Relaxed structures from a DFT study of the reaction Si-H + NH3 → Si-NH2 + H2 of one molecule with one Si-H bond in hydrogenated amorphous silicon carbonitride (SiCN:H) with 21% H (modelled as Si46N32C26H28)

They can include metastable forms, forms that only their symmetry keeps from distorting, and reference structures, such as a clean host or a free molecule. Many lattices were held, and may come from another functional. Learned potentials proposed many of the starting structures, and made any amorphous part.

A cell of the film after the reaction, with the volatile product taken out (26 C, 29 H, 33 N and 46 Si atoms), relaxed in r2SCAN+rVV10:
134
Lattice="11.2786 -0.0256 -0.1867 -0.0251 11.1966 0.0234 -0.1869 0.023 10.8884" pbc="T T T"
N 6.553 1.092 0.136
Si 1.865 2.7 0.157
Si 3.619 5.778 0.186
H 0.121 6.169 0.16
Si 4.691 0.906 0.267
Si 7.057 5.484 0.408
Si 0.427 4.757 0.52
H 2.376 8.039 0.454
C 0.816 1.166 0.553
C 3.415 7.717 0.633
H 1.515 0.353 0.825
Si 9.078 3.009 0.846
N 7.655 3.947 0.935
C 2.282 4.465 0.948
H 5.166 4.202 0.976
C 5.236 5.31 1.03
Si 6.929 8.369 0.954
N 7.634 9.98 0.952
N 10.424 4.057 1.325
N 7.8 6.89 1.305
H 10.541 10.391 1.333
Si 10.71 0.661 1.545
H 4.529 1.024 1.724
H 7.097 3.618 1.722
Si 7.476 0.262 1.812
C 8.946 1.409 1.869
N 5.738 8.51 2.187
H 2.535 1.328 2.284
Si 4.022 8.245 2.34
Si 2.628 3.962 2.715
Si 5.172 5.552 2.897
C 2.698 2.107 3.02
Si 10.473 4.548 2.983
Si 8.132 6.493 2.998
H 9.425 9.048 3.232
C 11.198 1.07 3.257
N 9.859 6.151 3.292
N 3.355 9.614 3.314
N 6.923 5.264 3.361
N 4.102 6.909 3.401
H 3.622 1.885 3.548
Si 9.516 1.837 3.619
H 5.8 3.005 3.6
N 4.116 4.357 3.593
C 6.709 10.806 3.611
C 0.988 4.205 3.668
Si 6.538 8.874 3.699
N 9.283 3.559 3.813
N 6.722 2.728 3.947
Si 1.149 2.315 3.998
C 10.028 9.05 4.152
Si 4.722 10.436 4.219
Si 7.682 4.073 4.415
C 7.62 7.573 4.407
Si 10.577 7.247 4.481
Si 10.731 10.795 4.456
H 6.578 2.027 4.671
C 5.355 8.924 5.05
Si 2.514 9.655 4.958
C 9.357 0.764 5.141
N 0.884 6.889 5.089
Si 4.276 7.427 5.05
Si 1.179 5.185 5.206
Si 7.667 0.038 5.302
H 10.54 3.786 5.348
Si 4.22 4.644 5.32
H 4.466 2.375 5.473
Si 8.796 8.454 5.518
C 3.624 11.18 5.487
N 5.166 6.043 5.61
C 0.939 10.46 5.61
H 5.658 0.81 5.682
N 1.333 2.16 5.702
Si 6.82 6.419 5.876
Si 2.036 0.669 6.043
C 11.094 4.446 6.033
N 2.711 5.059 6.022
N 6.553 1.064 6.121
N 9.761 7.082 6.097
C 2.931 8.182 6.06
C 4.728 3.159 6.201
C 7.832 4.886 6.215
C 7.887 9.772 6.462
Si 6.209 9.034 6.632
Si 9.65 5.389 6.703
Si 1.395 7.474 6.721
H 3.86 3.116 6.866
H 3.535 8.598 6.877
Si 9.748 1.062 6.967
Si 0.691 3.065 7.016
Si 5.881 2.194 7.252
N 6.669 7.485 7.257
Si 3.946 10.998 7.303
H 8.427 1.33 7.504
Si 0.587 10.28 7.485
N 5.065 9.77 7.636
N 10.744 2.226 7.711
N 10.228 10.757 7.735
Si 2.605 5.026 7.805
N 0.613 8.615 7.753
C 2.147 0.197 7.88
N 1.357 6.187 7.884
C 2.129 3.295 8.135
H 11.075 8.217 8.052
Si 8.646 10.062 8.149
C 4.624 1.269 8.156
Si 7.704 4.429 8.171
N 9.43 4.619 8.329
N 6.965 2.836 8.437
H 5.369 9.797 8.597
Si 2.945 1.725 8.712
H 1.094 6.537 8.801
H 4.327 6.421 8.852
Si 7.185 7.513 8.912
N 8.688 8.48 8.906
H 5.105 0.744 8.977
Si 10.185 3.212 9.03
H 1.589 3.608 9.038
H 3.411 8.672 9.077
H 4.518 4.693 9.244
C 3.788 5.516 9.173
H 5.967 5.722 9.176
N 7.607 11.122 9.178
C 7.041 5.712 9.409
Si 7.52 1.632 9.639
H 9.137 8.499 9.826
N 9.026 2.431 10.095
C 6.098 8.458 10.106
N 0.304 3.613 10.159
Si 4.247 8.8 10.29
H 0.322 0.94 10.407
Si 6.501 10.415 10.405
N 3.155 1.891 10.452
N 4.666 10.493 10.63

A cell of the film after the reaction, with the volatile product taken out (26 C, 29 H, 33 N and 46 Si atoms), relaxed in r2SCAN+rVV10:
134
Lattice="11.2786 -0.0256 -0.1867 -0.0251 11.1966 0.0234 -0.1869 0.023 10.8884" pbc="T T T"
N 6.551 1.086 0.119
Si 1.863 2.694 0.14
H 0.12 6.163 0.143
Si 4.688 0.901 0.249
Si 3.616 5.773 0.168
Si 7.055 5.478 0.39
H 2.373 8.034 0.435
C 0.814 1.159 0.535
Si 0.425 4.752 0.504
C 3.412 7.712 0.615
H 1.513 0.346 0.805
Si 9.076 3.004 0.829
N 7.652 3.942 0.916
C 2.28 4.459 0.931
Si 6.926 8.363 0.936
N 7.631 9.974 0.934
H 5.163 4.197 0.958
C 5.233 5.305 1.012
N 10.421 4.051 1.308
N 7.797 6.884 1.287
H 10.538 10.386 1.317
Si 10.708 0.655 1.528
H 4.527 1.019 1.705
H 7.093 3.612 1.703
Si 7.472 0.257 1.792
C 8.943 1.404 1.851
N 5.735 8.505 2.169
H 2.534 1.322 2.267
Si 4.019 8.241 2.322
Si 2.625 3.957 2.698
Si 5.169 5.547 2.879
C 2.696 2.102 3.003
Si 10.469 4.542 2.966
Si 8.129 6.488 2.98
C 11.195 1.065 3.239
H 9.422 9.044 3.214
N 6.92 5.259 3.342
N 9.855 6.145 3.274
N 3.352 9.61 3.296
N 4.097 6.904 3.382
H 3.62 1.881 3.532
Si 9.513 1.831 3.601
H 5.793 3.004 3.584
C 0.985 4.2 3.65
N 4.115 4.35 3.577
C 6.706 10.801 3.592
Si 6.535 8.869 3.681
N 9.279 3.553 3.795
N 6.714 2.725 3.929
Si 1.146 2.31 3.981
C 10.025 9.046 4.134
Si 4.72 10.432 4.201
Si 7.678 4.068 4.398
C 7.618 7.568 4.39
Si 10.728 10.79 4.438
Si 10.574 7.242 4.463
H 6.568 2.024 4.652
Si 2.511 9.651 4.94
Si 4.273 7.423 5.031
C 5.352 8.919 5.031
C 9.353 0.759 5.124
N 0.881 6.883 5.07
Si 1.176 5.18 5.188
Si 7.663 0.033 5.283
H 10.537 3.78 5.33
Si 4.22 4.64 5.303
H 4.399 2.371 5.526
Si 8.793 8.449 5.5
C 3.622 11.176 5.469
N 5.163 6.04 5.591
C 0.936 10.456 5.592
H 5.653 0.813 5.658
N 1.331 2.155 5.684
Si 6.818 6.414 5.858
Si 2.033 0.664 6.025
C 11.091 4.441 6.015
N 2.708 5.053 6.003
C 2.928 8.177 6.041
N 6.548 1.06 6.1
N 9.759 7.078 6.079
C 4.731 3.173 6.208
C 7.829 4.881 6.198
C 7.884 9.768 6.444
Si 6.206 9.029 6.613
Si 9.647 5.384 6.686
Si 1.391 7.47 6.702
Si 9.745 1.057 6.95
H 3.901 3.18 6.921
H 3.532 8.593 6.859
Si 0.689 3.06 6.998
Si 5.885 2.188 7.235
N 6.666 7.481 7.239
Si 3.944 10.994 7.285
H 8.425 1.324 7.486
Si 0.584 10.275 7.467
N 5.062 9.765 7.617
N 10.741 2.221 7.693
N 0.611 8.61 7.735
N 10.225 10.751 7.718
Si 2.601 5.022 7.786
C 2.144 0.192 7.862
N 1.353 6.183 7.864
H 11.073 8.212 8.034
C 4.623 1.264 8.136
C 2.125 3.291 8.118
Si 8.643 10.056 8.131
Si 7.702 4.424 8.154
N 9.428 4.614 8.311
N 6.966 2.83 8.421
H 5.366 9.79 8.578
Si 2.943 1.72 8.694
H 4.323 6.418 8.835
H 1.089 6.532 8.781
Si 7.182 7.508 8.894
N 8.685 8.475 8.888
H 5.102 0.74 8.959
Si 10.183 3.206 9.013
H 1.585 3.603 9.021
H 3.408 8.668 9.059
H 4.515 4.69 9.226
C 3.784 5.512 9.155
H 5.964 5.716 9.157
N 7.604 11.116 9.16
C 7.038 5.707 9.391
Si 7.52 1.626 9.623
H 9.134 8.494 9.809
N 9.025 2.425 10.079
N 0.302 3.608 10.142
C 6.094 8.453 10.088
Si 4.244 8.796 10.272
H 0.318 0.934 10.389
N 3.153 1.886 10.434
Si 6.499 10.41 10.387
N 4.664 10.488 10.612
